Relaxed point defects in ZrTi7N8 (Fm-3m)

Each is one defect in a periodic cell, named by the atoms that it adds and removes. Nearby atoms may have rearranged, and its site needn't be the most stable one. Unless it was free, the lattice is the bulk crystal's, which may come from another functional.

Sb in place of one N atom (N47SbTi42Zr6), relaxed in r2SCAN:
96
Lattice="8.5689 4.2844 -4.2844 4.2844 -8.5689 -4.2844 -8.5689 4.2844 -4.2844" pbc="T T T"
N 2.143 -2.134 -10.704
Ti 6.438 -0.312 -10.714
Ti 2.108 -0.007 -10.703
Ti 3.972 2.133 -10.702
N 2.019 2.15 -10.719
N 4.246 -0.034 -10.65
Ti -2.155 -2.141 -8.88
Zr -4.273 -4.276 -8.553
N 2.1 -4.267 -8.563
N 0.037 -2.198 -8.6
Ti 6.43 -2.168 -8.558
N 8.555 -2.198 -8.572
Ti 2.172 -2.132 -8.575
N 4.3 -2.097 -8.57
Ti 10.683 -2.142 -8.587
N -2.207 0.037 -8.605
Zr -0.025 -0.01 -8.559
N 2.185 0 -8.569
Ti 4.297 -0.001 -8.568
Zr 8.548 0.009 -8.578
Ti 2.108 2.134 -8.562
N -0.016 2.195 -8.569
Ti -0.01 4.287 -8.56
N 2.088 4.265 -8.576
N 0.005 6.375 -8.551
Ti 2.142 6.399 -8.582
N 10.657 -4.277 -8.55
N 6.368 -0.035 -8.533
N 4.246 2.081 -8.535
Ti 6.438 2.146 -8.257
N 0.041 -4.319 -6.486
Ti 6.429 -4.273 -6.453
N 8.553 -4.285 -6.48
N -4.327 0.034 -6.484
N 4.3 0.001 -6.472
N 0.002 4.284 -6.482
Ti 2.167 -4.302 -6.425
N 4.297 -4.287 -6.384
N 2.266 -2.15 -6.419
Sb -2.142 -2.142 -6.426
Ti 0.313 -2.137 -6.432
Ti 4.27 -2.141 -6.428
N 6.428 -2.142 -6.427
Ti 8.584 -2.142 -6.426
N 0.037 0.032 -6.371
Ti 2.172 0.006 -6.437
Ti 6.43 -0.011 -6.401
N 8.555 0.003 -6.371
Ti 10.683 0.018 -6.427
Ti -2.155 0.311 -6.428
N 2.143 2.135 -6.435
Ti 4.269 2.141 -6.409
Ti 8.581 2.143 -6.398
Ti -4.297 2.168 -6.422
Ti 0.016 2.16 -6.434
N -2.142 2.271 -6.424
N -4.287 4.303 -6.376
Ti -2.143 4.278 -6.421
Ti 2.147 4.292 -6.435
N 4.289 4.266 -6.375
Ti 6.426 4.298 -6.399
N 2.142 6.298 -6.428
Ti -0.015 6.409 -6.425
Ti 4.297 6.398 -6.427
N 6.426 2.144 -6.298
N 4.242 -6.369 -4.318
N 2.186 -4.284 -4.285
Ti 4.294 -4.283 -4.286
N 4.297 -2.185 -4.282
Ti 2.167 -2.144 -4.267
Ti 6.429 -2.116 -4.296
Zr -4.273 -0.015 -4.293
Ti 0 0.004 -4.289
N 2.1 -0.006 -4.302
Zr 4.294 0.009 -4.28
N 6.482 0.015 -4.27
N -0.003 2.091 -4.303
Ti 2.142 2.137 -4.278
N -4.283 2.189 -4.285
Ti -2.144 2.166 -4.268
N 4.286 2.198 -4.284
Ti 6.432 2.151 -4.292
N -6.368 4.249 -4.32
Ti -4.285 4.289 -4.288
Zr 0.01 4.28 -4.294
N 2.198 4.27 -4.299
Ti 4.275 4.276 -4.287
N 0.041 -2.083 -4.25
N -2.083 0.036 -4.249
N 2.142 2.139 -2.271
N 0.001 0 -2.189
Ti 2.14 -0.016 -2.166
Ti -0.013 2.138 -2.168
Ti 4.3 2.15 -2.16
N 2.142 -2.142 -2.141
N -2.142 2.141 -2.142
